Relaxed structures from a DFT study of F on O's site in HfO2 (P21/c); at a 3-fold site of O

They can include metastable forms, forms that only their symmetry keeps from distorting, and reference structures, such as a clean host or a free molecule. Many lattices were held, and may come from another functional. Learned potentials proposed many of the starting structures, and made any amorphous part.

A supercell with the defect (1 F, 32 Hf and 63 O atoms, charge +1), relaxed in r2SCAN:
96
Lattice="1.7293 0 -10.4475 9.3624 0 5.2101 -5.1136 -10.3633 0.0068" pbc="T T T"
F -1.273 -8.641 -9.589
Hf 0.381 -2.398 -9.369
Hf -2.565 -10.242 -8.866
O 4.347 -0.816 -8.683
O -0.767 -6.093 -8.63
O 1.061 -9.001 -7.945
O 1.051 -3.837 -7.936
O 1.574 -6.497 -7.727
O 1.551 -1.327 -7.726
O -1.743 -9.47 -7.059
O 3.366 -4.311 -7.018
Hf 5.084 -5.387 -6.756
Hf 5.087 -0.205 -6.757
Hf -0.027 -5.401 -6.74
Hf 2.202 -7.99 -6.299
Hf 2.186 -2.811 -6.29
Hf 7.29 -2.808 -6.326
O -1.206 -6.901 -6.017
O 3.94 -6.921 -6.041
O 3.907 -1.71 -6.044
O 0.625 -9.111 -5.334
O 5.839 -9.113 -5.311
O 0.617 -3.932 -5.324
O 5.727 -3.935 -5.338
O 6.254 -6.459 -5.124
O 1.118 -6.443 -5.116
O 1.109 -1.254 -5.111
O 6.225 -1.262 -5.125
O -2.184 -8.644 -4.407
O 2.946 -8.648 -4.416
O 8.041 -3.477 -4.436
O 2.928 -3.45 -4.41
Hf -0.46 -7.557 -4.134
Hf 4.659 -7.555 -4.137
Hf -0.459 -2.377 -4.131
Hf 4.655 -2.37 -4.141
Hf 1.755 -10.157 -3.704
Hf -3.361 -10.149 -3.686
Hf 1.754 -4.968 -3.695
Hf 6.872 -4.977 -3.704
O -1.648 -6.06 -3.406
O 3.488 -6.044 -3.435
O 3.478 -0.855 -3.422
O 8.599 -0.871 -3.43
O 0.188 -9.031 -2.723
O 5.288 -9.036 -2.723
O 5.306 -3.851 -2.733
O 0.181 -3.849 -2.716
O 0.671 -6.518 -2.501
O 5.796 -6.525 -2.514
O 0.678 -1.331 -2.494
O 5.791 -1.338 -2.515
O -2.63 -9.487 -1.761
O 2.488 -9.51 -1.8
O 2.494 -4.326 -1.798
O 7.619 -4.319 -1.819
Hf -0.905 -5.398 -1.528
Hf 4.225 -5.394 -1.536
Hf 4.221 -0.21 -1.531
Hf 9.316 -0.215 -1.523
Hf 1.326 -7.994 -1.103
Hf 6.433 -7.986 -1.086
Hf 1.325 -2.811 -1.092
Hf 6.437 -2.808 -1.102
O -2.069 -6.925 -0.762
O 3.051 -6.917 -0.832
O 3.052 -1.727 -0.824
O 8.163 -1.733 -0.819
O -0.261 -9.089 -0.102
O 4.863 -9.108 -0.111
O -0.246 -3.933 -0.107
O 4.864 -3.914 -0.12
O 0.27 -6.421 0.115
O 5.355 -6.428 0.096
O 0.226 -1.278 0.115
O 5.366 -1.241 0.096
O 2.053 -8.624 0.807
O 7.18 -3.454 0.798
O 2.064 -3.421 0.817
Hf -1.2 -7.493 1.108
Hf 3.778 -7.548 1.062
Hf 3.798 -2.359 1.07
Hf 0.899 -10.146 1.527
Hf 6.005 -4.952 1.506
Hf 0.912 -4.928 1.53
O 2.627 -6.023 1.788
O 7.738 -0.856 1.794
O 4.428 -9.012 2.494
O 4.435 -3.838 2.491
O 4.927 -6.512 2.7
O 4.914 -1.322 2.708
O 1.644 -9.501 3.428
O 6.738 -4.323 3.41
Hf 8.475 -0.221 3.692
Hf 5.547 -7.942 4.059
O 7.289 -1.731 4.394

A supercell with the defect (1 F, 32 Hf and 63 O atoms, charge +1), relaxed in HSE06:
96
Lattice="1.7293 0 -10.4475 9.3624 0 5.2101 -5.1136 -10.3633 0.0068" pbc="T T T"
F -1.255 -8.665 -9.606
Hf 0.375 -2.399 -9.37
Hf -2.567 -10.247 -8.86
O 4.331 -0.841 -8.658
O -0.775 -6.106 -8.613
O 1.074 -9.003 -7.953
O 1.063 -3.836 -7.943
O 1.562 -6.495 -7.72
O 1.542 -1.32 -7.717
O -1.733 -9.454 -7.075
O 3.378 -4.291 -7.037
Hf 5.078 -5.387 -6.756
Hf 5.081 -0.206 -6.756
Hf -0.032 -5.401 -6.739
Hf 2.206 -7.992 -6.299
Hf 2.191 -2.811 -6.289
Hf 7.293 -2.809 -6.328
O -1.218 -6.882 -5.998
O 3.927 -6.901 -6.021
O 3.895 -1.692 -6.022
O 0.637 -9.11 -5.342
O 5.852 -9.113 -5.317
O 0.629 -3.93 -5.332
O 5.738 -3.933 -5.347
O 6.244 -6.461 -5.118
O 1.106 -6.445 -5.108
O 1.097 -1.256 -5.102
O 6.214 -1.264 -5.117
O 8.053 -3.496 -4.457
O -2.172 -8.662 -4.427
O 2.96 -8.667 -4.436
O 2.94 -3.469 -4.43
Hf -0.465 -7.556 -4.134
Hf 4.656 -7.553 -4.136
Hf -0.464 -2.376 -4.131
Hf 4.651 -2.369 -4.14
Hf 1.76 -10.156 -3.705
Hf -3.356 -10.147 -3.686
Hf 1.758 -4.968 -3.695
Hf 6.877 -4.977 -3.705
O -1.661 -6.078 -3.387
O 3.475 -6.063 -3.416
O 3.466 -0.874 -3.403
O 8.587 -0.891 -3.41
O 0.2 -9.033 -2.732
O 5.297 -9.039 -2.729
O 0.192 -3.85 -2.725
O 5.317 -3.854 -2.741
O 0.659 -6.515 -2.493
O 5.785 -6.523 -2.508
O 0.667 -1.328 -2.485
O 5.78 -1.335 -2.507
O -2.618 -9.468 -1.781
O 2.501 -9.491 -1.82
O 2.507 -4.306 -1.818
O 7.631 -4.301 -1.839
Hf -0.91 -5.399 -1.528
Hf 4.221 -5.395 -1.536
Hf 4.217 -0.21 -1.532
Hf 9.311 -0.214 -1.521
Hf 1.33 -7.995 -1.104
Hf 6.438 -7.987 -1.086
Hf 1.329 -2.812 -1.092
Hf 6.442 -2.809 -1.103
O 3.038 -6.897 -0.813
O 3.038 -1.706 -0.803
O 8.149 -1.713 -0.798
O -2.079 -6.91 -0.745
O -0.249 -9.085 -0.11
O 4.875 -9.105 -0.119
O -0.235 -3.931 -0.116
O 4.876 -3.912 -0.13
O 0.26 -6.422 0.125
O 5.344 -6.43 0.103
O 0.213 -1.281 0.124
O 5.354 -1.242 0.104
O 2.066 -8.645 0.786
O 7.193 -3.474 0.777
O 2.077 -3.443 0.795
Hf -1.202 -7.49 1.111
Hf 3.773 -7.547 1.061
Hf 3.794 -2.358 1.07
Hf 0.904 -10.145 1.527
Hf 6.01 -4.951 1.504
Hf 0.916 -4.926 1.53
O 2.615 -6.041 1.807
O 7.725 -0.876 1.815
O 4.44 -9.012 2.487
O 4.447 -3.84 2.482
O 4.917 -6.51 2.709
O 4.903 -1.32 2.716
O 1.657 -9.481 3.408
O 6.751 -4.304 3.39
Hf 8.47 -0.223 3.693
Hf 5.55 -7.941 4.056
O 7.276 -1.713 4.414

A supercell with the defect (1 F, 32 Hf and 63 O atoms, charge +1), relaxed in PBEsol:
96
Lattice="1.7293 0 -10.4475 9.3624 0 5.2101 -5.1136 -10.3633 0.0068" pbc="T T T"
F -1.271 -8.642 -9.591
Hf 0.383 -2.393 -9.369
Hf -2.568 -10.24 -8.864
O 4.344 -0.819 -8.678
O -0.767 -6.091 -8.631
O 1.062 -9 -7.942
O 1.052 -3.836 -7.933
O 1.575 -6.497 -7.727
O 1.55 -1.328 -7.728
O -1.741 -9.472 -7.058
O 3.369 -4.31 -7.019
Hf 5.086 -5.392 -6.755
Hf 5.089 -0.211 -6.756
Hf -0.025 -5.406 -6.74
Hf 2.199 -7.995 -6.299
Hf 2.184 -2.816 -6.29
Hf 7.288 -2.813 -6.327
O -1.208 -6.901 -6.017
O 3.937 -6.921 -6.04
O 3.905 -1.711 -6.041
O 0.625 -9.112 -5.332
O 5.84 -9.114 -5.309
O 0.618 -3.933 -5.321
O 5.728 -3.935 -5.336
O 6.253 -6.457 -5.127
O 1.116 -6.442 -5.117
O 1.109 -1.253 -5.113
O 6.224 -1.261 -5.127
O -2.183 -8.643 -4.409
O 2.948 -8.648 -4.417
O 2.93 -3.451 -4.411
O 8.043 -3.476 -4.437
Hf -0.458 -7.552 -4.134
Hf 4.661 -7.55 -4.137
Hf -0.457 -2.372 -4.13
Hf 4.657 -2.366 -4.14
Hf 1.753 -10.152 -3.705
Hf -3.363 -10.143 -3.686
Hf 1.751 -4.964 -3.695
Hf 6.87 -4.972 -3.705
O -1.65 -6.059 -3.406
O 3.485 -6.044 -3.433
O 3.476 -0.856 -3.421
O 8.598 -0.87 -3.429
O 0.189 -9.03 -2.722
O 5.289 -9.035 -2.721
O 5.307 -3.851 -2.731
O 0.181 -3.848 -2.714
O 0.669 -6.518 -2.503
O 5.795 -6.526 -2.517
O 0.678 -1.332 -2.496
O 5.79 -1.338 -2.516
O -2.628 -9.486 -1.765
O 2.49 -9.51 -1.801
O 2.497 -4.325 -1.8
O 7.621 -4.319 -1.821
Hf -0.904 -5.404 -1.527
Hf 4.228 -5.399 -1.536
Hf 4.223 -0.215 -1.531
Hf 9.318 -0.219 -1.522
Hf 1.324 -7.999 -1.104
Hf 6.431 -7.991 -1.086
Hf 1.323 -2.816 -1.092
Hf 6.435 -2.813 -1.103
O -2.071 -6.926 -0.761
O 3.048 -6.917 -0.831
O 3.049 -1.725 -0.821
O 8.161 -1.733 -0.817
O -0.26 -9.089 -0.101
O 4.864 -9.108 -0.11
O -0.245 -3.934 -0.105
O 4.865 -3.914 -0.119
O 0.271 -6.419 0.114
O 5.355 -6.427 0.093
O 0.226 -1.278 0.113
O 5.365 -1.24 0.094
O 2.055 -8.624 0.805
O 7.182 -3.453 0.796
O 2.066 -3.421 0.815
Hf -1.198 -7.489 1.109
Hf 3.779 -7.543 1.062
Hf 3.801 -2.354 1.071
Hf 0.897 -10.141 1.526
Hf 0.91 -4.923 1.53
Hf 6.003 -4.947 1.505
O 2.625 -6.023 1.79
O 7.735 -0.856 1.795
O 4.427 -9.012 2.495
O 4.436 -3.837 2.492
O 4.927 -6.514 2.697
O 4.914 -1.323 2.707
O 1.646 -9.5 3.426
O 6.74 -4.323 3.409
Hf 8.477 -0.226 3.692
Hf 5.544 -7.947 4.057
O 7.288 -1.731 4.395

A supercell with the defect (1 F, 32 Hf and 63 O atoms, charge +1), relaxed in RPBE:
96
Lattice="1.7293 0 -10.4475 9.3624 0 5.2101 -5.1136 -10.3633 0.0068" pbc="T T T"
F -1.302 -8.595 -9.542
Hf 0.385 -2.398 -9.37
Hf -2.565 -10.244 -8.866
O -0.744 -6.058 -8.664
O 4.374 -0.773 -8.722
O 1.045 -8.995 -7.933
O 1.035 -3.836 -7.925
O 1.595 -6.5 -7.736
O 1.563 -1.339 -7.735
O -1.768 -9.513 -7.016
O 3.343 -4.351 -6.98
Hf 5.089 -5.388 -6.756
Hf 5.091 -0.206 -6.758
Hf -0.023 -5.402 -6.741
Hf 2.198 -7.99 -6.298
Hf 2.182 -2.813 -6.288
Hf 7.286 -2.808 -6.325
O 3.967 -6.962 -6.08
O -1.181 -6.941 -6.054
O 3.931 -1.75 -6.082
O 0.609 -9.116 -5.323
O 5.824 -9.115 -5.302
O 0.602 -3.937 -5.312
O 5.712 -3.939 -5.327
O 6.27 -6.453 -5.135
O 1.133 -6.438 -5.126
O 6.239 -1.257 -5.135
O 1.125 -1.249 -5.121
O -2.211 -8.603 -4.367
O 2.921 -8.609 -4.379
O 2.903 -3.413 -4.372
O 8.016 -3.439 -4.398
Hf -0.457 -7.557 -4.136
Hf 4.663 -7.556 -4.14
Hf -0.455 -2.376 -4.132
Hf 4.658 -2.371 -4.142
Hf 1.751 -10.156 -3.703
Hf -3.366 -10.148 -3.685
Hf 1.75 -4.969 -3.693
Hf 6.868 -4.977 -3.703
O 3.513 -6.006 -3.473
O 3.501 -0.819 -3.458
O 8.624 -0.832 -3.468
O -1.623 -6.019 -3.444
O 0.173 -9.027 -2.714
O 5.277 -9.032 -2.714
O 0.166 -3.843 -2.706
O 5.29 -3.847 -2.723
O 0.685 -6.523 -2.512
O 5.812 -6.532 -2.525
O 0.693 -1.336 -2.504
O 5.805 -1.342 -2.525
O 2.463 -9.55 -1.762
O 2.47 -4.365 -1.76
O 7.593 -4.357 -1.781
O -2.654 -9.523 -1.725
Hf -0.903 -5.398 -1.53
Hf 4.229 -5.395 -1.538
Hf 4.223 -0.21 -1.533
Hf 9.32 -0.216 -1.525
Hf 1.324 -7.995 -1.104
Hf 6.428 -7.987 -1.084
Hf 1.322 -2.811 -1.091
Hf 6.433 -2.807 -1.101
O 3.076 -6.957 -0.871
O 3.075 -1.765 -0.861
O 8.189 -1.773 -0.857
O -2.048 -6.956 -0.794
O -0.275 -9.095 -0.093
O 4.848 -9.113 -0.101
O -0.261 -3.938 -0.097
O 4.848 -3.918 -0.111
O 0.288 -6.415 0.103
O 5.37 -6.423 0.084
O 0.241 -1.274 0.104
O 5.381 -1.236 0.085
O 2.026 -8.583 0.844
O 7.154 -3.412 0.836
O 2.038 -3.379 0.856
Hf -1.19 -7.491 1.106
Hf 3.781 -7.548 1.06
Hf 3.802 -2.358 1.069
Hf 0.895 -10.146 1.528
Hf 0.91 -4.927 1.531
Hf 6.001 -4.95 1.506
O 2.653 -5.984 1.75
O 7.763 -0.816 1.756
O 4.41 -9.009 2.503
O 4.419 -3.833 2.501
O 4.943 -6.517 2.686
O 4.93 -1.327 2.698
O 6.712 -4.36 3.447
O 1.617 -9.54 3.465
Hf 8.479 -0.22 3.692
Hf 5.544 -7.943 4.057
O 7.314 -1.769 4.357
